Relaxed structures from a DFT study of the reaction SiH4(g) + H* → SiH3* + H2(g) (exchange with a surface group; the molecule's Si atom gives one of its own H atoms to the leaving group, and takes the surface's) at a surface N adatom on H-covered GaN(0001)-2×2 with N adatoms

They can include metastable forms and reference structures, such as a clean host or a free molecule. Learned potentials proposed many of the starting structures, and made any amorphous part.

A slab (B3F9Ga48H19N51Si), relaxed in r2SCAN+rVV10 with the first 45 atoms held:
131
Lattice="11.0051 0 0 -5.5026 9.5307 0 0 0 30" pbc="T T F"
F 3.091 1.156 6
F 8.459 2.099 6
F -0.544 3.099 6
F -2.412 4.332 6
F 2.956 5.276 6
F 4.958 6.276 6
F 3.091 7.509 6
F -2.546 8.453 6
F -0.544 9.453 6
B 3.668 0 6.457
B -1.834 3.177 6.457
B 3.668 6.354 6.457
H 9.171 0 6.987
H 0.917 1.588 6.987
H 6.42 1.588 6.987
H 3.668 3.177 6.987
H 0.917 4.765 6.987
H 6.42 4.765 6.987
H -1.834 6.354 6.987
H -4.585 7.942 6.987
H 0.917 7.942 6.987
N 3.668 0 7.997
N 9.171 0 7.997
N 0.917 1.588 7.997
N 6.42 1.588 7.997
N -1.834 3.177 7.997
N 3.668 3.177 7.997
N 0.917 4.765 7.997
N 6.42 4.765 7.997
N -1.834 6.354 7.997
N 3.668 6.354 7.997
N -4.585 7.942 7.997
N 0.917 7.942 7.997
Ga 1.834 0 8.635
Ga 7.337 0 8.635
Ga -0.917 1.588 8.635
Ga 4.586 1.588 8.635
Ga 1.834 3.177 8.635
Ga 7.337 3.177 8.635
Ga -0.917 4.765 8.635
Ga 4.585 4.765 8.635
Ga -3.668 6.354 8.635
Ga 1.834 6.354 8.635
Ga -0.917 7.942 8.635
Ga 4.585 7.942 8.635
N 7.341 0.008 10.572
N 4.589 1.594 10.572
N 10.081 1.583 10.58
N 1.839 3.185 10.572
N 7.335 3.168 10.58
N -0.914 4.77 10.572
N 4.579 4.759 10.58
N 1.832 6.345 10.58
N -3.664 6.361 10.571
N -0.924 7.937 10.58
N 4.589 7.948 10.572
N -3.67 9.522 10.58
Ga 3.674 0.011 11.223
Ga 0.916 1.587 11.197
Ga 6.406 1.589 11.242
Ga -1.828 3.187 11.225
Ga 3.676 3.166 11.241
Ga 0.903 4.766 11.241
Ga 6.419 4.763 11.197
Ga -1.827 6.342 11.24
Ga 3.674 6.364 11.225
Ga 0.917 7.941 11.197
Ga 6.406 7.943 11.241
Ga 3.676 9.519 11.242
N 0.918 1.591 13.109
N 6.421 4.766 13.109
N 0.918 7.944 13.108
N 3.68 0.024 13.181
N 6.396 1.588 13.194
N -1.821 3.2 13.184
N 3.68 3.155 13.192
N 0.892 4.765 13.193
N -1.823 6.331 13.19
N 3.681 6.376 13.183
N 6.396 7.942 13.191
N 3.68 9.508 13.193
Ga 1.826 0.018 13.777
Ga -0.899 1.59 13.776
Ga 1.825 3.161 13.781
Ga 7.329 3.195 13.779
Ga 4.604 4.768 13.775
Ga 7.327 6.338 13.781
Ga 1.827 6.372 13.777
Ga -0.9 7.944 13.771
Ga 1.825 9.513 13.783
Ga 4.585 1.587 13.931
Ga -0.918 4.764 13.932
Ga 4.586 7.94 13.935
N 1.813 0.041 15.679
N -0.874 1.589 15.678
N 1.813 3.141 15.681
N 7.316 3.216 15.682
N 4.629 4.767 15.677
N 7.316 6.316 15.681
N 1.812 6.395 15.68
N -0.877 7.944 15.67
N 1.812 9.492 15.685
N 4.587 1.589 16.12
N -0.916 4.766 16.119
N 4.588 7.942 16.098
Ga 9.091 0.141 16.446
Ga 0.917 1.591 16.417
Ga 9.09 3.034 16.45
Ga 3.587 3.322 16.449
Ga 1.085 4.767 16.449
Ga 6.418 4.767 16.417
Ga 3.586 6.213 16.446
Ga -1.915 6.5 16.447
Ga -4.418 7.944 16.447
Ga 0.908 7.942 16.415
Ga -1.916 9.388 16.448
Ga 6.587 1.589 16.45
N 8.26 1.588 17.666
N 2.755 4.768 17.663
N -2.745 7.943 17.66
H 0.916 1.597 17.993
H 6.41 4.774 17.995
H 0.873 7.939 17.989
H 8.257 1.593 18.683
H 2.757 4.771 18.679
H -2.751 7.943 18.676
H 3.272 7.864 18.956
H 5.595 8.53 19.13
Si 4.377 8.17 19.899
H 4.655 6.975 20.731
H 3.984 9.309 20.762

A slab (B3F9Ga48H19N51Si), relaxed in r2SCAN+rVV10 with the first 45 atoms held:
131
Lattice="11.0051 0 0 -5.5026 9.5307 0 0 0 30" pbc="T T F"
F 3.091 1.156 6
F 8.459 2.099 6
F -0.544 3.099 6
F -2.412 4.332 6
F 2.956 5.276 6
F 4.958 6.276 6
F 3.091 7.509 6
F -2.546 8.453 6
F -0.544 9.453 6
B 3.668 0 6.457
B -1.834 3.177 6.457
B 3.668 6.354 6.457
H 9.171 0 6.987
H 0.917 1.588 6.987
H 6.42 1.588 6.987
H 3.668 3.177 6.987
H 0.917 4.765 6.987
H 6.42 4.765 6.987
H -1.834 6.354 6.987
H -4.585 7.942 6.987
H 0.917 7.942 6.987
N 3.668 0 7.997
N 9.171 0 7.997
N 0.917 1.588 7.997
N 6.42 1.588 7.997
N -1.834 3.177 7.997
N 3.668 3.177 7.997
N 0.917 4.765 7.997
N 6.42 4.765 7.997
N -1.834 6.354 7.997
N 3.668 6.354 7.997
N -4.585 7.942 7.997
N 0.917 7.942 7.997
Ga 1.834 0 8.635
Ga 7.337 0 8.635
Ga -0.917 1.588 8.635
Ga 4.586 1.588 8.635
Ga 1.834 3.177 8.635
Ga 7.337 3.177 8.635
Ga -0.917 4.765 8.635
Ga 4.585 4.765 8.635
Ga -3.668 6.354 8.635
Ga 1.834 6.354 8.635
Ga -0.917 7.942 8.635
Ga 4.585 7.942 8.635
N 7.341 0.008 10.572
N 4.588 1.594 10.572
N 10.082 1.582 10.58
N 1.839 3.185 10.572
N 7.335 3.168 10.58
N -0.914 4.77 10.572
N 4.579 4.759 10.58
N 1.833 6.345 10.58
N -3.664 6.361 10.572
N -0.923 7.936 10.579
N 4.588 7.948 10.572
N -3.671 9.522 10.579
Ga 3.675 0.01 11.224
Ga 0.917 1.587 11.197
Ga 6.406 1.589 11.241
Ga -1.828 3.187 11.225
Ga 3.676 3.166 11.242
Ga 0.903 4.766 11.241
Ga 6.419 4.764 11.198
Ga -1.826 6.342 11.24
Ga 3.675 6.364 11.225
Ga 0.917 7.941 11.197
Ga 6.406 7.943 11.241
Ga 3.676 9.519 11.241
N 0.918 1.59 13.108
N 6.421 4.767 13.11
N 0.919 7.944 13.108
N 3.681 0.022 13.181
N 6.395 1.588 13.192
N -1.821 3.199 13.184
N 3.681 3.155 13.193
N 0.893 4.765 13.193
N -1.822 6.332 13.191
N 3.682 6.376 13.185
N 6.394 7.942 13.192
N 3.68 9.509 13.193
Ga 1.827 0.017 13.775
Ga -0.898 1.59 13.776
Ga 1.825 3.16 13.781
Ga 7.328 3.193 13.777
Ga 4.605 4.766 13.779
Ga 7.328 6.338 13.779
Ga 1.827 6.372 13.776
Ga -0.898 7.944 13.774
Ga 1.824 9.515 13.782
Ga 4.584 1.586 13.935
Ga -0.918 4.764 13.932
Ga 4.585 7.941 13.933
N 1.813 0.039 15.676
N -0.872 1.59 15.678
N 1.813 3.139 15.682
N 7.316 3.216 15.68
N 4.631 4.766 15.683
N 7.317 6.319 15.679
N 1.814 6.393 15.677
N -0.872 7.943 15.675
N 1.813 9.494 15.682
N 4.586 1.588 16.097
N -0.917 4.766 16.117
N 4.587 7.943 16.12
Ga 9.089 0.146 16.45
Ga 0.918 1.588 16.417
Ga 6.585 1.59 16.449
Ga 9.09 3.034 16.447
Ga 3.587 3.319 16.449
Ga 1.084 4.767 16.448
Ga 6.424 4.769 16.412
Ga -1.915 6.5 16.448
Ga -4.417 7.945 16.449
Ga 0.917 7.943 16.417
Ga -1.915 9.388 16.443
Ga 3.585 6.211 16.451
N 8.257 1.59 17.663
N 2.748 4.768 17.663
N -2.748 7.946 17.661
H 0.918 1.582 17.994
H 6.437 4.782 17.991
H 0.913 7.943 17.993
H 8.256 1.591 18.679
H 2.744 4.773 18.679
H -2.743 7.948 18.677
H 5.066 2.386 18.755
Si 5.284 2.938 20.117
H 4.675 4.283 20.215
H 6.735 3.01 20.4
H 4.63 2.029 21.089

A slab (B3F9Ga48H17N51Si), relaxed in r2SCAN+rVV10 with the first 45 atoms held:
129
Lattice="11.0051 0 0 -5.5026 9.5307 0 0 0 30" pbc="T T F"
F 3.091 1.156 6
F 8.459 2.099 6
F -0.544 3.099 6
F -2.412 4.332 6
F 2.956 5.276 6
F 4.958 6.276 6
F 3.091 7.509 6
F -2.546 8.453 6
F -0.544 9.453 6
B 3.668 0 6.457
B -1.834 3.177 6.457
B 3.668 6.354 6.457
H 9.171 0 6.987
H 0.917 1.588 6.987
H 6.42 1.588 6.987
H 3.668 3.177 6.987
H 0.917 4.765 6.987
H 6.42 4.765 6.987
H -1.834 6.354 6.987
H -4.585 7.942 6.987
H 0.917 7.942 6.987
N 3.668 0 7.997
N 9.171 0 7.997
N 0.917 1.588 7.997
N 6.42 1.588 7.997
N -1.834 3.177 7.997
N 3.668 3.177 7.997
N 0.917 4.765 7.997
N 6.42 4.765 7.997
N -1.834 6.354 7.997
N 3.668 6.354 7.997
N -4.585 7.942 7.997
N 0.917 7.942 7.997
Ga 1.834 0 8.635
Ga 7.337 0 8.635
Ga -0.917 1.588 8.635
Ga 4.586 1.588 8.635
Ga 1.834 3.177 8.635
Ga 7.337 3.177 8.635
Ga -0.917 4.765 8.635
Ga 4.585 4.765 8.635
Ga -3.668 6.354 8.635
Ga 1.834 6.354 8.635
Ga -0.917 7.942 8.635
Ga 4.585 7.942 8.635
N 7.342 0.007 10.571
N 4.588 1.592 10.57
N 10.081 1.581 10.58
N 1.836 3.185 10.569
N 7.337 3.167 10.585
N -0.912 4.771 10.571
N 4.58 4.759 10.584
N 1.829 6.345 10.577
N -3.662 6.362 10.576
N -0.924 7.937 10.58
N 4.588 7.95 10.57
N -3.67 9.522 10.58
Ga 3.674 0.011 11.228
Ga 0.916 1.588 11.198
Ga 6.403 1.585 11.238
Ga -1.82 3.188 11.223
Ga 3.67 3.16 11.235
Ga 0.905 4.766 11.248
Ga 6.421 4.764 11.198
Ga -1.819 6.342 11.24
Ga 3.668 6.37 11.219
Ga 0.916 7.94 11.198
Ga 6.403 7.947 11.238
Ga 3.676 9.519 11.245
N 0.916 1.589 13.107
N 6.427 4.767 13.125
N 0.916 7.946 13.107
N 3.682 0.027 13.186
N 6.39 1.583 13.191
N 3.669 3.147 13.181
N -1.807 3.201 13.185
N 0.895 4.765 13.195
N -1.808 6.331 13.194
N 3.67 6.385 13.172
N 6.389 7.947 13.192
N 3.68 9.505 13.196
Ga 7.35 3.167 13.738
Ga 4.567 4.768 13.727
Ga -3.657 6.365 13.744
Ga 1.826 0.023 13.779
Ga -0.894 1.584 13.781
Ga 1.817 3.159 13.802
Ga 1.819 6.373 13.796
Ga -0.894 7.952 13.781
Ga 1.824 9.509 13.784
Ga 4.577 1.596 13.954
Ga -0.9 4.764 13.966
Ga 4.577 7.933 13.955
N 4.614 4.767 15.631
N 1.812 0.031 15.678
N -0.881 1.582 15.68
N 1.795 3.115 15.688
N 7.339 3.191 15.676
N 7.338 6.34 15.681
N 1.796 6.416 15.684
N -0.881 7.952 15.68
N 1.811 9.501 15.682
Ga 6.41 4.765 16.025
N 4.584 1.602 16.12
N -0.906 4.766 16.134
N 4.584 7.931 16.119
Ga 9.086 0.137 16.444
Ga 0.913 1.582 16.426
Ga 0.913 7.948 16.427
Ga -1.919 9.396 16.445
Ga 6.571 1.573 16.462
Ga 9.12 3.036 16.468
Ga 3.546 3.359 16.529
Ga 3.546 6.174 16.529
Ga -1.884 6.497 16.467
Ga -4.434 7.961 16.462
Ga 1.172 4.767 16.553
N 8.244 1.607 17.668
N 2.813 4.767 17.707
N -2.761 7.93 17.668
H 0.884 1.528 17.998
H 6.165 4.762 18.033
H 0.884 7.995 17.998
H 8.257 1.587 18.684
H -2.749 7.951 18.684
Si 5.621 4.773 19.449
H 4.869 6.026 19.638
H 4.859 3.529 19.654
H 6.857 4.773 20.273

A slab (B3F9Ga48H17N51Si), relaxed in r2SCAN+rVV10 with the first 45 atoms held:
129
Lattice="11.0051 0 0 -5.5026 9.5307 0 0 0 30" pbc="T T F"
F 3.091 1.156 6
F 8.459 2.099 6
F -0.544 3.099 6
F -2.412 4.332 6
F 2.956 5.276 6
F 4.958 6.276 6
F 3.091 7.509 6
F -2.546 8.453 6
F -0.544 9.453 6
B 3.668 0 6.457
B -1.834 3.177 6.457
B 3.668 6.354 6.457
H 9.171 0 6.987
H 0.917 1.588 6.987
H 6.42 1.588 6.987
H 3.668 3.177 6.987
H 0.917 4.765 6.987
H 6.42 4.765 6.987
H -1.834 6.354 6.987
H -4.585 7.942 6.987
H 0.917 7.942 6.987
N 3.668 0 7.997
N 9.171 0 7.997
N 0.917 1.588 7.997
N 6.42 1.588 7.997
N -1.834 3.177 7.997
N 3.668 3.177 7.997
N 0.917 4.765 7.997
N 6.42 4.765 7.997
N -1.834 6.354 7.997
N 3.668 6.354 7.997
N -4.585 7.942 7.997
N 0.917 7.942 7.997
Ga 1.834 0 8.635
Ga 7.337 0 8.635
Ga -0.917 1.588 8.635
Ga 4.586 1.588 8.635
Ga 1.834 3.177 8.635
Ga 7.337 3.177 8.635
Ga -0.917 4.765 8.635
Ga 4.585 4.765 8.635
Ga -3.668 6.354 8.635
Ga 1.834 6.354 8.635
Ga -0.917 7.942 8.635
Ga 4.585 7.942 8.635
N 7.341 0.008 10.571
N 4.588 1.594 10.572
N 10.082 1.582 10.58
N 1.839 3.185 10.572
N 7.335 3.168 10.58
N -0.914 4.771 10.572
N 4.579 4.759 10.58
N 1.832 6.345 10.58
N -3.664 6.362 10.571
N -0.923 7.936 10.58
N 4.588 7.948 10.572
N -3.67 9.522 10.58
Ga 3.674 0.011 11.224
Ga 0.916 1.587 11.197
Ga 6.406 1.589 11.241
Ga -1.828 3.187 11.224
Ga 3.676 3.166 11.242
Ga 0.903 4.766 11.242
Ga 6.419 4.764 11.197
Ga -1.826 6.343 11.241
Ga 3.675 6.365 11.225
Ga 0.916 7.941 11.197
Ga 6.406 7.943 11.241
Ga 3.676 9.52 11.241
N 0.918 1.59 13.109
N 6.421 4.767 13.108
N 0.918 7.944 13.108
N 3.681 0.023 13.182
N 6.395 1.588 13.192
N -1.821 3.2 13.182
N 3.68 3.155 13.194
N 0.892 4.765 13.194
N -1.822 6.332 13.191
N 3.682 6.377 13.185
N 6.395 7.942 13.191
N 3.68 9.509 13.192
Ga 1.827 0.017 13.777
Ga -0.899 1.59 13.777
Ga 1.824 3.159 13.781
Ga 7.329 3.194 13.777
Ga 4.606 4.767 13.775
Ga 7.327 6.338 13.782
Ga 1.826 6.373 13.775
Ga -0.898 7.945 13.776
Ga 1.825 9.515 13.782
Ga 4.586 1.586 13.934
Ga -0.92 4.765 13.932
Ga 4.586 7.943 13.932
N 1.813 0.038 15.677
N -0.874 1.589 15.677
N 1.81 3.137 15.684
N 7.317 3.216 15.677
N 4.633 4.766 15.68
N 7.316 6.316 15.681
N 1.812 6.396 15.68
N -0.874 7.945 15.676
N 1.812 9.494 15.681
N 4.585 1.59 16.115
N -0.916 4.767 16.116
N 4.586 7.943 16.116
Ga 0.914 1.583 16.422
Ga 3.585 3.323 16.434
Ga 1.084 4.767 16.433
Ga 6.425 4.765 16.422
Ga 3.586 6.211 16.433
Ga 0.914 7.947 16.422
Ga -1.918 9.388 16.45
Ga 9.087 0.146 16.451
Ga 6.589 1.591 16.452
Ga 9.089 3.033 16.451
Ga -1.916 6.501 16.451
Ga -4.417 7.942 16.451
N 8.255 1.591 17.662
N 2.753 4.767 17.69
N -2.75 7.944 17.661
H 0.914 1.578 17.993
H 6.423 4.763 17.993
H 0.91 7.943 17.993
H 8.254 1.592 18.679
H -2.748 7.942 18.677
Si 2.751 4.77 19.419
H 1.936 3.647 19.963
H 4.13 4.627 19.963
H 2.184 6.037 19.959

A slab (B3F9Ga48H19N51Si), relaxed in r2SCAN+rVV10 with the first 45 atoms held:
131
Lattice="11.0051 0 0 -5.5026 9.5307 0 0 0 30" pbc="T T F"
F 3.091 1.156 6
F 8.459 2.099 6
F -0.544 3.099 6
F -2.412 4.332 6
F 2.956 5.276 6
F 4.958 6.276 6
F 3.091 7.509 6
F -2.546 8.453 6
F -0.544 9.453 6
B 3.668 0 6.457
B -1.834 3.177 6.457
B 3.668 6.354 6.457
H 9.171 0 6.987
H 0.917 1.588 6.987
H 6.42 1.588 6.987
H 3.668 3.177 6.987
H 0.917 4.765 6.987
H 6.42 4.765 6.987
H -1.834 6.354 6.987
H -4.585 7.942 6.987
H 0.917 7.942 6.987
N 3.668 0 7.997
N 9.171 0 7.997
N 0.917 1.588 7.997
N 6.42 1.588 7.997
N -1.834 3.177 7.997
N 3.668 3.177 7.997
N 0.917 4.765 7.997
N 6.42 4.765 7.997
N -1.834 6.354 7.997
N 3.668 6.354 7.997
N -4.585 7.942 7.997
N 0.917 7.942 7.997
Ga 1.834 0 8.635
Ga 7.337 0 8.635
Ga -0.917 1.588 8.635
Ga 4.586 1.588 8.635
Ga 1.834 3.177 8.635
Ga 7.337 3.177 8.635
Ga -0.917 4.765 8.635
Ga 4.585 4.765 8.635
Ga -3.668 6.354 8.635
Ga 1.834 6.354 8.635
Ga -0.917 7.942 8.635
Ga 4.585 7.942 8.635
N 7.341 0.008 10.572
N 4.588 1.593 10.572
N 10.082 1.583 10.58
N 1.838 3.185 10.571
N 7.335 3.168 10.58
N -0.914 4.771 10.572
N 4.579 4.759 10.58
N 1.832 6.345 10.58
N -3.664 6.362 10.572
N -0.924 7.937 10.58
N 4.589 7.948 10.572
N -3.67 9.521 10.58
Ga 3.674 0.01 11.225
Ga 0.916 1.587 11.197
Ga 6.406 1.59 11.241
Ga -1.828 3.188 11.225
Ga 3.676 3.165 11.24
Ga 0.903 4.766 11.241
Ga 6.419 4.764 11.197
Ga -1.827 6.342 11.242
Ga 3.674 6.365 11.223
Ga 0.916 7.941 11.197
Ga 6.406 7.943 11.242
Ga 3.676 9.52 11.241
N 0.918 1.59 13.11
N 6.421 4.767 13.108
N 0.918 7.944 13.109
N 3.681 0.023 13.184
N 6.395 1.588 13.193
N -1.821 3.2 13.182
N 3.68 3.154 13.19
N 0.893 4.765 13.191
N -1.822 6.332 13.192
N 3.681 6.378 13.182
N 6.395 7.942 13.194
N 3.68 9.509 13.193
Ga 1.826 0.018 13.779
Ga -0.899 1.591 13.775
Ga 1.824 3.161 13.781
Ga 7.329 3.195 13.777
Ga 4.603 4.768 13.771
Ga 7.328 6.336 13.783
Ga 1.826 6.371 13.776
Ga -0.898 7.944 13.776
Ga 1.825 9.514 13.782
Ga 4.585 1.588 13.931
Ga -0.916 4.764 13.935
Ga 4.585 7.941 13.932
N 1.813 0.039 15.682
N -0.874 1.59 15.677
N 1.813 3.139 15.681
N 7.315 3.218 15.68
N 4.625 4.767 15.669
N 7.315 6.315 15.685
N 1.813 6.395 15.679
N -0.874 7.943 15.678
N 1.813 9.495 15.682
N 4.587 1.589 16.119
N -0.914 4.765 16.097
N 4.587 7.943 16.119
Ga 9.089 0.146 16.449
Ga 0.916 1.59 16.417
Ga 6.587 1.591 16.45
Ga 9.089 3.037 16.446
Ga 3.587 3.322 16.447
Ga 1.085 4.767 16.447
Ga 6.411 4.765 16.415
Ga 3.587 6.21 16.447
Ga -1.915 6.495 16.445
Ga -4.418 7.943 16.45
Ga 0.917 7.944 16.417
Ga -1.915 9.388 16.45
N 8.259 1.592 17.663
N 2.757 4.766 17.66
N -2.746 7.942 17.666
H 0.907 1.596 17.994
H 6.374 4.763 17.989
H 0.915 7.948 17.994
H 8.26 1.595 18.679
H 2.752 4.766 18.676
H -2.749 7.945 18.682
H -2.229 4.689 18.945
H 0.111 5.277 19.158
Si -1.136 4.982 19.907
H -1.509 6.158 20.728
H -0.922 3.802 20.778

A slab (B3F9Ga48H19N51Si), relaxed in r2SCAN+rVV10 with the first 45 atoms held:
131
Lattice="11.0051 0 0 -5.5026 9.5307 0 0 0 30" pbc="T T F"
F 3.091 1.156 6
F 8.459 2.099 6
F -0.544 3.099 6
F -2.412 4.332 6
F 2.956 5.276 6
F 4.958 6.276 6
F 3.091 7.509 6
F -2.546 8.453 6
F -0.544 9.453 6
B 3.668 0 6.457
B -1.834 3.177 6.457
B 3.668 6.354 6.457
H 9.171 0 6.987
H 0.917 1.588 6.987
H 6.42 1.588 6.987
H 3.668 3.177 6.987
H 0.917 4.765 6.987
H 6.42 4.765 6.987
H -1.834 6.354 6.987
H -4.585 7.942 6.987
H 0.917 7.942 6.987
N 3.668 0 7.997
N 9.171 0 7.997
N 0.917 1.588 7.997
N 6.42 1.588 7.997
N -1.834 3.177 7.997
N 3.668 3.177 7.997
N 0.917 4.765 7.997
N 6.42 4.765 7.997
N -1.834 6.354 7.997
N 3.668 6.354 7.997
N -4.585 7.942 7.997
N 0.917 7.942 7.997
Ga 1.834 0 8.635
Ga 7.337 0 8.635
Ga -0.917 1.588 8.635
Ga 4.586 1.588 8.635
Ga 1.834 3.177 8.635
Ga 7.337 3.177 8.635
Ga -0.917 4.765 8.635
Ga 4.585 4.765 8.635
Ga -3.668 6.354 8.635
Ga 1.834 6.354 8.635
Ga -0.917 7.942 8.635
Ga 4.585 7.942 8.635
N 7.341 0.008 10.572
N 4.588 1.594 10.572
N 10.081 1.582 10.58
N 1.839 3.185 10.572
N 7.335 3.168 10.58
N -0.914 4.771 10.572
N 4.579 4.759 10.58
N 1.832 6.345 10.58
N -3.664 6.361 10.572
N -0.923 7.936 10.579
N 4.588 7.948 10.572
N -3.671 9.522 10.58
Ga 3.674 0.011 11.224
Ga 0.916 1.587 11.197
Ga 6.406 1.589 11.241
Ga -1.828 3.187 11.225
Ga 3.676 3.166 11.242
Ga 0.903 4.766 11.241
Ga 6.419 4.764 11.198
Ga -1.826 6.343 11.24
Ga 3.675 6.364 11.225
Ga 0.917 7.941 11.197
Ga 6.405 7.943 11.241
Ga 3.676 9.519 11.241
N 0.918 1.59 13.108
N 6.42 4.767 13.11
N 0.918 7.944 13.108
N 3.681 0.022 13.181
N 6.394 1.588 13.192
N -1.822 3.199 13.184
N 3.68 3.155 13.192
N 0.892 4.765 13.193
N -1.822 6.332 13.191
N 3.681 6.376 13.185
N 6.394 7.942 13.192
N 3.68 9.509 13.193
Ga 1.827 0.017 13.775
Ga -0.897 1.59 13.776
Ga 1.825 3.16 13.781
Ga 7.328 3.194 13.777
Ga 4.604 4.766 13.778
Ga 7.327 6.338 13.779
Ga 1.826 6.372 13.777
Ga -0.898 7.945 13.775
Ga 1.824 9.515 13.781
Ga 4.584 1.586 13.935
Ga -0.918 4.764 13.932
Ga 4.585 7.941 13.933
N 1.813 0.038 15.677
N -0.872 1.59 15.678
N 1.813 3.14 15.682
N 7.316 3.216 15.68
N 4.63 4.766 15.682
N 7.316 6.318 15.679
N 1.812 6.395 15.679
N -0.873 7.943 15.676
N 1.813 9.494 15.681
N 4.585 1.588 16.098
N -0.917 4.766 16.117
N 4.586 7.943 16.119
Ga 9.089 0.146 16.449
Ga 0.918 1.588 16.417
Ga 6.585 1.59 16.449
Ga 9.09 3.034 16.447
Ga 3.586 3.32 16.448
Ga 1.083 4.767 16.448
Ga 6.422 4.768 16.413
Ga -1.916 6.5 16.447
Ga -4.418 7.944 16.448
Ga 0.916 7.945 16.419
Ga -1.916 9.388 16.445
Ga 3.584 6.211 16.451
N 8.257 1.59 17.662
N 2.748 4.767 17.663
N -2.75 7.944 17.662
H 0.92 1.583 17.994
H 6.433 4.779 17.991
H 0.911 7.957 17.995
H 8.256 1.591 18.678
H 2.747 4.771 18.679
H -2.749 7.939 18.678
H 5.108 2.357 18.768
Si 5.294 2.911 20.135
H 4.645 4.238 20.227
H 6.739 3.029 20.436
H 4.657 1.981 21.1
